Relaxed structures from a DFT study of interstitial O at the coincidence interface of B20 CoSi(001) with TiN(001)

They can include metastable forms and reference structures, such as a clean host or a free molecule. Learned potentials proposed many of the starting structures, and made any amorphous part.

A periodic cell (Co48N36OSi48Ti36), relaxed in r2SCAN with the first 34 atoms held:
169
Lattice="8.7644 0 0 0 8.7644 0 0.3739 -0.2169 22.9423" pbc="T T T"
N 5.925 0.057 19.01
N 5.936 2.935 19.006
N 8.79 2.94 19.036
N 2.962 5.871 19.044
Ti 4.413 7.338 19.049
N 2.968 0.06 19.062
N 8.785 0.053 19.064
N 2.959 2.928 19.065
Ti 4.426 4.424 19.058
Ti 1.547 7.343 19.135
Ti 1.506 1.495 19.152
Ti 1.539 4.403 19.208
Ti 7.34 4.397 19.209
N 8.827 5.878 19.2
Ti 7.326 7.345 19.234
Ti 4.462 1.491 19.299
N 5.85 5.879 19.279
Ti 7.349 1.504 19.689
Co 0.425 5.918 21.166
Co 5.097 5.923 21.295
Si 8.553 8.206 21.546
Co 5.052 1.561 21.612
Si 8.507 3.62 21.563
Si 4.158 3.701 21.565
Si 4.182 8.142 21.558
Co 0.649 1.554 21.657
Si 2.824 1.479 22.137
Si 2.768 5.881 22.097
Si 7.205 1.49 22.332
Co 1.906 3.776 22.336
Si 7.161 5.866 22.259
Co 1.953 8.06 22.337
Co 6.333 3.729 22.407
Co 6.362 8.09 22.392
Co 3.718 3.018 0.725
Si 0.22 5.258 0.706
Si 4.596 5.259 0.693
Co 3.74 7.359 0.67
Co 8.143 7.362 0.669
Si 0.262 0.844 0.774
Si 4.614 0.844 0.768
Co 8.127 3.038 0.773
Si 1.588 3.052 1.53
Si 1.605 7.418 1.516
Si 5.987 7.429 1.541
Co 2.474 0.809 1.6
Co 6.865 0.81 1.613
Si 5.965 3.06 1.564
Co 2.464 5.202 1.571
Co 6.85 5.212 1.598
Co 0.267 1.736 2.888
Co 4.648 1.735 2.879
Si 3.772 3.89 2.917
Si 8.163 3.897 2.937
Co 0.264 6.125 2.865
Co 4.641 6.12 2.854
Si 3.778 8.256 2.912
Si 8.167 8.256 2.918
Si 2.408 1.694 3.725
Si 6.787 1.694 3.739
Si 2.406 6.079 3.714
Si 6.782 6.083 3.728
Co 1.536 3.94 3.777
Co 5.91 3.943 3.781
Co 1.538 8.312 3.769
Co 5.918 8.313 3.775
Co 3.719 3.024 5.048
Si 0.203 0.869 5.099
Si 4.588 0.874 5.1
Co 8.094 3.023 5.054
Si 0.209 5.269 5.093
Si 4.59 5.271 5.1
Co 3.722 7.406 5.052
Co 8.097 7.407 5.056
Co 2.447 0.831 5.943
Si 1.576 3.069 5.9
Si 5.949 3.079 5.908
Co 2.444 5.232 5.946
Si 1.582 7.457 5.908
Si 5.953 7.462 5.924
Co 6.817 0.826 5.967
Co 6.823 5.242 5.957
Co 0.251 1.742 7.215
Co 4.629 1.754 7.228
Si 8.138 3.912 7.248
Co 0.246 6.153 7.225
Co 4.633 6.159 7.241
Si 3.756 3.919 7.268
Si 3.765 8.297 7.317
Si 8.139 8.278 7.312
Si 2.38 1.686 8.071
Si 6.739 1.683 8.095
Co 1.515 3.949 8.081
Co 5.874 3.99 8.088
Si 2.399 6.107 8.096
Si 6.769 6.114 8.123
Co 1.524 8.31 8.12
Co 5.905 8.345 8.183
Co 7.982 3.023 9.302
Co 3.715 3.009 9.361
Co 3.718 7.433 9.432
Si 0.177 0.832 9.511
Si 0.2 5.295 9.455
Co 8.13 7.416 9.48
Si 4.574 5.294 9.629
Si 4.573 0.863 9.662
Si 1.648 3.021 10.13
Si 5.845 3.052 10.136
Co 2.39 5.218 10.231
Co 2.348 0.833 10.272
Co 6.805 5.219 10.264
Si 1.593 7.405 10.341
Si 5.971 7.414 10.31
Co 6.803 0.902 10.443
O 0.208 3.116 10.93
Ti 8.827 5.843 12.12
Ti 8.841 0.012 12.23
N 7.368 1.429 12.533
Ti 3.043 2.932 12.632
Ti 2.985 5.853 12.573
Ti 2.993 0.011 12.666
Ti 5.893 -0.021 12.698
N 4.453 1.472 12.736
Ti 5.932 2.92 12.692
Ti 5.924 5.87 12.659
N 1.502 7.301 12.694
N 1.49 1.47 12.787
Ti 8.838 2.951 12.802
N 1.491 4.428 12.829
N 4.455 4.405 12.762
N 7.408 4.434 12.769
N 4.418 7.305 12.751
N 7.464 7.295 12.808
N 2.976 0.017 14.789
N 5.922 0.01 14.801
N 8.83 0.015 14.844
Ti 7.386 1.449 14.799
Ti 1.513 1.459 14.827
Ti 4.44 1.482 14.817
N 2.978 2.937 14.792
N 5.917 2.939 14.811
Ti 1.518 4.419 14.834
N 2.975 5.864 14.806
N 5.918 5.865 14.834
Ti 4.452 7.319 14.847
Ti 7.409 7.316 14.8
N 8.826 2.941 14.878
Ti 4.441 4.405 14.852
Ti 7.375 4.428 14.851
Ti 1.495 7.319 14.854
N 8.83 5.861 14.951
N 7.363 1.483 16.921
Ti 2.984 0.032 16.971
Ti 8.787 0.03 17.039
Ti 5.92 0.056 16.973
N 1.507 1.481 17.005
N 4.444 1.489 16.996
Ti 2.987 2.945 16.987
Ti 5.915 2.919 16.979
Ti 8.792 2.936 16.99
N 4.444 4.404 16.986
N 7.359 4.415 17.049
Ti 2.959 5.864 16.977
Ti 5.905 5.869 16.995
N 1.504 7.336 17.033
N 4.441 7.332 16.982
N 1.508 4.409 17.062
Ti 8.821 5.869 17.082
N 7.36 7.325 17.056

A slab (Co48N36OSi48Ti36, net moment 0.8 μB), relaxed in r2SCAN with the first 34 atoms held:
169
Lattice="8.7644 0 0 0 8.7644 0 0 0 33.68" pbc="T T F"
N 5.925 0.057 12.906
N 0.026 2.94 12.932
N 5.936 2.935 12.901
N 2.962 5.871 12.94
Ti 4.413 7.338 12.945
N 0.021 0.053 12.96
N 2.968 0.06 12.958
Ti 1.506 1.495 13.048
N 2.959 2.928 12.961
Ti 4.426 4.424 12.954
Ti 1.547 7.343 13.03
Ti 1.539 4.403 13.104
Ti 7.34 4.397 13.105
N 0.063 5.878 13.096
Ti 7.326 7.345 13.13
Ti 4.462 1.491 13.195
N 5.85 5.879 13.174
Ti 7.349 1.504 13.584
Co 0.425 5.918 15.061
Co 5.097 5.923 15.191
Si 8.553 8.206 15.441
Co 5.052 1.561 15.507
Si 8.507 3.62 15.458
Si 4.158 3.701 15.461
Si 4.182 8.142 15.454
Co 0.649 1.554 15.553
Si 2.824 1.479 16.033
Si 2.768 5.881 15.992
Si 7.205 1.49 16.228
Co 1.906 3.776 16.232
Si 7.161 5.866 16.155
Co 1.953 8.06 16.233
Co 6.333 3.729 16.303
Co 6.362 8.09 16.288
O 5.885 5.877 4.364
Ti 5.886 5.877 5.999
N 1.507 1.493 6.54
N 4.429 1.494 6.527
N 7.347 1.493 6.509
N 1.507 4.421 6.552
N 4.422 4.415 6.579
N 7.351 4.418 6.581
N 1.506 7.332 6.559
N 4.422 7.339 6.577
N 7.351 7.334 6.584
Ti 0.054 0.041 6.701
Ti 2.96 0.04 6.706
Ti 5.89 0.02 6.697
Ti 0.053 2.949 6.698
Ti 2.959 2.947 6.704
Ti 5.89 2.968 6.697
Ti 0.027 5.875 6.739
Ti 2.977 5.875 6.722
N 0.036 0.026 8.715
N 2.975 0.026 8.704
N 5.893 0.04 8.703
Ti 4.421 1.495 8.714
Ti 7.366 1.495 8.693
N 5.892 2.948 8.702
N 0.036 2.962 8.712
N 2.975 2.962 8.709
Ti 1.499 4.403 8.746
Ti 7.318 4.447 8.743
N 2.964 5.875 8.713
Ti 7.317 7.304 8.742
Ti 1.499 1.495 8.752
Ti 4.467 4.446 8.759
N 0.047 5.876 8.764
N 5.895 5.876 8.811
Ti 1.5 7.347 8.763
Ti 4.469 7.304 8.758
N 7.355 1.494 10.833
Ti 2.957 5.87 10.833
Ti 0.011 0.046 10.898
Ti 2.98 0.044 10.858
Ti 5.913 0.058 10.857
N 1.498 1.493 10.894
N 4.435 1.496 10.883
Ti 0.02 2.945 10.89
Ti 2.974 2.947 10.867
Ti 5.915 2.927 10.855
N 1.499 4.408 10.937
N 4.438 4.412 10.883
N 7.351 4.42 10.936
Ti 0.04 5.873 10.895
N 1.498 7.344 10.93
N 4.437 7.339 10.878
N 7.35 7.332 10.941
Ti 5.899 5.877 10.968
Co 4.111 7.136 17.518
Co 8.518 7.139 17.516
Si 0.64 0.621 17.62
Si 4.993 0.621 17.615
Co 4.093 2.794 17.576
Co 8.498 2.812 17.623
Si 0.596 5.03 17.561
Si 4.973 5.031 17.555
Si 1.966 2.823 18.388
Si 6.342 2.828 18.422
Co 2.845 4.965 18.431
Si 1.98 7.187 18.371
Si 6.364 7.199 18.394
Co 2.86 0.565 18.459
Co 7.251 0.572 18.469
Co 7.231 4.972 18.453
Co 0.66 1.498 19.747
Co 5.036 1.496 19.743
Co 0.653 5.885 19.729
Co 5.032 5.882 19.722
Si 4.159 3.65 19.787
Si 8.552 3.657 19.805
Si 4.168 8.018 19.783
Si 8.557 8.018 19.785
Si 2.799 1.449 20.602
Si 7.181 1.45 20.609
Si 2.795 5.832 20.589
Si 7.175 5.835 20.601
Co 1.93 8.069 20.645
Co 6.312 8.069 20.646
Co 1.93 3.696 20.654
Co 6.305 3.696 20.655
Co 4.11 2.772 21.93
Co 8.493 2.774 21.933
Co 4.111 7.152 21.925
Co 8.495 7.154 21.929
Si 0.607 0.628 21.98
Si 4.987 0.627 21.979
Si 0.607 5.015 21.98
Si 4.984 5.014 21.977
Co 2.845 0.581 22.848
Co 7.226 0.581 22.848
Si 1.974 2.822 22.792
Si 6.355 2.823 22.793
Co 2.844 4.966 22.848
Co 7.226 4.966 22.848
Si 1.975 7.204 22.789
Si 6.356 7.204 22.79
Co 0.664 1.51 24.123
Co 5.046 1.51 24.122
Co 0.664 5.893 24.123
Co 5.046 5.893 24.122
Si 4.155 3.65 24.193
Si 8.538 3.65 24.194
Si 4.155 8.03 24.193
Si 8.538 8.031 24.194
Si 2.789 1.446 25.008
Si 7.171 1.446 25.008
Co 1.908 3.674 25.017
Co 6.29 3.674 25.017
Si 2.789 5.828 25.008
Si 7.171 5.828 25.008
Co 1.908 8.056 25.017
Co 6.29 8.056 25.016
Co 4.149 2.741 26.294
Co 8.532 2.742 26.294
Co 4.15 7.124 26.294
Co 8.532 7.124 26.295
Si 0.639 0.595 26.558
Si 5.021 0.595 26.558
Si 0.639 4.978 26.558
Si 5.021 4.978 26.558
Co 2.827 0.535 27.133
Co 7.209 0.535 27.133
Co 2.827 4.918 27.133
Co 7.209 4.918 27.133
Si 2.008 2.744 27.179
Si 6.39 2.744 27.179
Si 2.008 7.126 27.179
Si 6.39 7.126 27.179

A slab (Co48N36OSi48Ti36, net moment 0.6 μB), relaxed in r2SCAN with the first 34 atoms held:
169
Lattice="8.7644 0 0 0 8.7644 0 0 0 33.68" pbc="T T F"
N 5.925 0.057 12.906
N 0.026 2.94 12.932
N 5.936 2.935 12.901
N 2.962 5.871 12.94
Ti 4.413 7.338 12.945
N 0.021 0.053 12.96
N 2.968 0.06 12.958
Ti 1.506 1.495 13.048
N 2.959 2.928 12.961
Ti 4.426 4.424 12.954
Ti 1.547 7.343 13.03
Ti 1.539 4.403 13.104
Ti 7.34 4.397 13.105
N 0.063 5.878 13.096
Ti 7.326 7.345 13.13
Ti 4.462 1.491 13.195
N 5.85 5.879 13.174
Ti 7.349 1.504 13.584
Co 0.425 5.918 15.061
Co 5.097 5.923 15.191
Si 8.553 8.206 15.441
Co 5.052 1.561 15.507
Si 8.507 3.62 15.458
Si 4.158 3.701 15.461
Si 4.182 8.142 15.454
Co 0.649 1.554 15.553
Si 2.824 1.479 16.033
Si 2.768 5.881 15.992
Si 7.205 1.49 16.228
Co 1.906 3.776 16.232
Si 7.161 5.866 16.155
Co 1.953 8.06 16.233
Co 6.333 3.729 16.303
Co 6.362 8.09 16.288
N 1.508 1.493 6.531
N 4.429 1.494 6.511
N 7.351 1.493 6.497
N 1.51 4.418 6.54
N 4.427 4.417 6.543
N 7.352 4.42 6.538
N 1.509 7.334 6.548
N 4.427 7.335 6.54
N 7.353 7.333 6.538
Ti 0.048 0.031 6.705
Ti 2.967 0.035 6.708
Ti 5.892 0.03 6.698
Ti 0.048 2.956 6.702
Ti 2.967 2.953 6.707
Ti 5.892 2.958 6.698
Ti 0.043 5.875 6.743
Ti 2.967 5.876 6.726
Ti 5.896 5.877 6.731
N 0.045 0.035 8.723
N 2.968 0.034 8.712
N 5.894 0.037 8.708
Ti 1.502 1.494 8.748
Ti 4.429 1.495 8.713
Ti 7.358 1.495 8.695
N 0.045 2.952 8.72
N 2.969 2.954 8.715
N 5.894 2.951 8.708
Ti 1.5 4.409 8.75
N 2.967 5.875 8.719
N 5.893 5.876 8.748
Ti 7.354 7.338 8.746
Ti 4.434 4.41 8.768
Ti 7.354 4.413 8.75
N 0.048 5.876 8.773
Ti 1.501 7.341 8.771
Ti 4.434 7.341 8.764
N 7.357 1.494 10.832
Ti 2.952 5.871 10.845
Ti 0.014 0.045 10.902
Ti 2.98 0.045 10.86
Ti 5.913 0.063 10.866
N 1.499 1.493 10.894
N 4.435 1.496 10.885
Ti 0.023 2.946 10.894
Ti 2.974 2.946 10.868
Ti 5.916 2.923 10.864
N 1.5 4.407 10.939
N 4.437 4.41 10.883
N 7.351 4.419 10.933
Ti 0.044 5.872 10.917
Ti 5.899 5.878 10.879
N 1.498 7.346 10.931
N 4.437 7.34 10.878
N 7.351 7.332 10.938
Co 4.11 7.136 17.518
Co 8.517 7.139 17.516
Si 0.64 0.621 17.621
Si 4.992 0.62 17.614
Co 4.092 2.793 17.575
Co 8.498 2.812 17.622
Si 0.597 5.031 17.562
Si 4.972 5.031 17.554
Si 1.966 2.822 18.388
Si 6.342 2.828 18.421
Co 2.844 4.965 18.431
Si 1.979 7.187 18.371
Si 6.363 7.199 18.394
Co 2.859 0.565 18.46
Co 7.251 0.571 18.468
Co 7.23 4.973 18.453
Co 0.659 1.498 19.749
Co 5.037 1.496 19.742
Co 0.652 5.886 19.73
Co 5.03 5.882 19.721
Si 4.16 3.65 19.784
Si 8.551 3.657 19.804
Si 4.167 8.017 19.784
Si 8.555 8.018 19.787
Si 2.798 1.449 20.599
Si 7.18 1.449 20.611
Si 2.797 5.833 20.589
Si 7.173 5.837 20.601
Co 1.929 8.069 20.645
Co 6.312 8.07 20.647
Co 1.932 3.698 20.655
Co 6.303 3.696 20.653
Co 4.106 2.772 21.926
Co 8.491 2.775 21.93
Co 4.111 7.152 21.931
Co 8.487 7.16 21.932
Si 0.604 0.628 21.984
Si 4.985 0.625 21.974
Si 0.606 5.018 21.974
Si 4.983 5.013 21.979
Co 2.849 0.582 22.841
Si 1.976 2.819 22.79
Si 6.356 2.832 22.791
Co 2.849 4.96 22.847
Co 7.222 4.969 22.842
Si 1.976 7.205 22.786
Si 6.35 7.211 22.803
Co 7.215 0.575 22.867
Co 0.666 1.514 24.12
Co 5.052 1.518 24.095
Co 0.657 5.896 24.106
Co 5.057 5.895 24.125
Si 4.152 3.637 24.222
Si 8.545 3.656 24.177
Si 4.163 8.038 24.205
Si 8.528 8.041 24.202
Si 2.809 1.441 25.005
Si 7.157 1.474 25.021
Co 1.916 3.66 25.006
Co 6.285 3.696 25.024
Si 2.773 5.812 24.993
Si 7.189 5.838 24.988
Co 1.906 8.05 24.999
Co 6.268 8.1 25.107
Co 8.55 2.779 26.274
Co 4.111 7.076 26.267
Co 8.507 7.149 26.291
Co 4.2 2.671 26.362
Si 0.657 0.621 26.481
Si 0.644 5.007 26.533
Si 5.026 4.96 26.61
Si 5.025 0.463 26.86
Co 2.805 0.514 27.116
Co 2.824 4.895 27.116
Co 7.232 4.959 27.146
Co 7.319 0.661 27.184
Si 2.017 2.732 27.168
Si 6.43 2.824 27.191
Si 1.977 7.109 27.16
Si 6.375 7.074 27.208
O 5.935 8.408 28.211

A slab (Co48N36OSi48Ti36, net moment 0.9 μB), relaxed in r2SCAN with the first 34 atoms held:
169
Lattice="8.7644 0 0 0 8.7644 0 0 0 33.68" pbc="T T F"
N 5.925 0.057 12.906
N 0.026 2.94 12.932
N 5.936 2.935 12.901
N 2.962 5.871 12.94
Ti 4.413 7.338 12.945
N 0.021 0.053 12.96
N 2.968 0.06 12.958
Ti 1.506 1.495 13.048
N 2.959 2.928 12.961
Ti 4.426 4.424 12.954
Ti 1.547 7.343 13.03
Ti 1.539 4.403 13.104
Ti 7.34 4.397 13.105
N 0.063 5.878 13.096
Ti 7.326 7.345 13.13
Ti 4.462 1.491 13.195
N 5.85 5.879 13.174
Ti 7.349 1.504 13.584
Co 0.425 5.918 15.061
Co 5.097 5.923 15.191
Si 8.553 8.206 15.441
Co 5.052 1.561 15.507
Si 8.507 3.62 15.458
Si 4.158 3.701 15.461
Si 4.182 8.142 15.454
Co 0.649 1.554 15.553
Si 2.824 1.479 16.033
Si 2.768 5.881 15.992
Si 7.205 1.49 16.228
Co 1.906 3.776 16.232
Si 7.161 5.866 16.155
Co 1.953 8.06 16.233
Co 6.333 3.729 16.303
Co 6.362 8.09 16.288
N 1.508 1.493 6.531
N 4.429 1.493 6.511
N 7.352 1.493 6.497
N 1.51 4.418 6.54
N 4.427 4.417 6.543
N 7.352 4.42 6.538
N 1.509 7.334 6.548
N 4.428 7.335 6.54
N 7.353 7.333 6.538
Ti 0.048 0.031 6.705
Ti 2.967 0.035 6.708
Ti 5.892 0.029 6.698
Ti 0.048 2.956 6.702
Ti 2.967 2.953 6.707
Ti 5.892 2.958 6.698
Ti 0.043 5.875 6.743
Ti 2.967 5.876 6.726
Ti 5.896 5.876 6.731
N 0.045 0.035 8.723
N 2.968 0.034 8.712
N 5.894 0.037 8.709
Ti 1.502 1.494 8.748
Ti 4.429 1.495 8.713
Ti 7.358 1.494 8.695
N 0.045 2.951 8.72
N 2.969 2.954 8.715
N 5.894 2.951 8.708
Ti 1.5 4.409 8.75
N 2.967 5.875 8.719
N 5.893 5.876 8.748
Ti 7.354 7.338 8.746
Ti 4.434 4.41 8.768
Ti 7.354 4.413 8.75
N 0.048 5.876 8.773
Ti 1.501 7.341 8.771
Ti 4.434 7.341 8.764
N 7.357 1.494 10.832
Ti 2.952 5.871 10.845
Ti 0.014 0.045 10.902
Ti 2.98 0.044 10.86
Ti 5.913 0.063 10.866
N 1.499 1.493 10.894
N 4.435 1.496 10.885
Ti 0.023 2.946 10.894
Ti 2.974 2.946 10.868
Ti 5.916 2.922 10.864
N 1.5 4.407 10.939
N 4.438 4.41 10.883
N 7.351 4.419 10.933
Ti 0.044 5.872 10.917
Ti 5.899 5.878 10.879
N 1.498 7.346 10.931
N 4.437 7.34 10.878
N 7.351 7.332 10.938
Co 4.11 7.136 17.518
Co 8.517 7.138 17.516
Si 0.64 0.621 17.62
Si 4.993 0.62 17.615
Co 4.092 2.793 17.576
Co 8.498 2.812 17.622
Si 0.596 5.03 17.561
Si 4.972 5.031 17.554
Si 1.966 2.822 18.388
Si 6.342 2.829 18.422
Co 2.845 4.964 18.432
Si 1.979 7.187 18.37
Si 6.363 7.198 18.394
Co 2.86 0.565 18.459
Co 7.25 0.571 18.468
Co 7.23 4.972 18.453
Co 0.659 1.497 19.747
Co 5.036 1.497 19.743
Co 0.651 5.884 19.728
Co 5.032 5.881 19.723
Si 4.159 3.65 19.788
Si 8.551 3.656 19.804
Si 4.167 8.018 19.783
Si 8.555 8.017 19.784
Si 2.799 1.45 20.601
Si 7.179 1.45 20.609
Si 2.794 5.832 20.588
Si 7.173 5.833 20.602
Co 1.93 8.068 20.642
Co 6.31 8.069 20.647
Co 1.929 3.696 20.652
Co 6.305 3.696 20.658
Co 4.114 2.774 21.931
Co 8.488 2.774 21.933
Co 4.111 7.152 21.926
Co 8.492 7.151 21.926
Si 0.605 0.624 21.976
Si 4.989 0.631 21.981
Si 0.604 5.014 21.978
Si 4.984 5.014 21.982
Co 2.845 0.585 22.845
Co 7.223 0.579 22.846
Si 1.979 2.824 22.786
Si 6.352 2.825 22.804
Co 2.845 4.968 22.845
Si 1.972 7.204 22.785
Si 6.357 7.2 22.791
Co 7.221 4.959 22.861
Co 0.672 1.509 24.105
Co 5.05 1.514 24.134
Co 0.66 5.888 24.12
Co 5.06 5.892 24.13
Si 8.541 3.642 24.189
Si 4.16 3.651 24.2
Si 4.159 8.039 24.178
Si 8.531 8.023 24.189
Si 2.799 1.45 25.012
Si 7.173 1.436 25
Co 1.921 3.666 25.008
Si 2.778 5.833 24.997
Si 7.179 5.804 25.039
Co 6.295 8.043 25.022
Co 1.889 8.069 24.998
Co 6.276 3.69 25.06
Co 4.113 7.151 26.234
Co 8.543 2.709 26.263
Co 4.17 2.764 26.327
Co 8.508 7.118 26.3
Si 0.658 4.978 26.507
Si 0.652 0.58 26.558
Si 5.026 0.596 26.566
Si 4.982 5.015 26.671
Co 2.835 0.537 27.122
Co 7.236 0.535 27.139
Co 2.797 4.913 27.132
Si 2.002 2.733 27.171
Si 6.403 2.668 27.184
Co 7.336 4.767 27.187
Si 1.995 7.138 27.167
Si 6.378 7.249 27.227
O 5.907 5.796 28.023
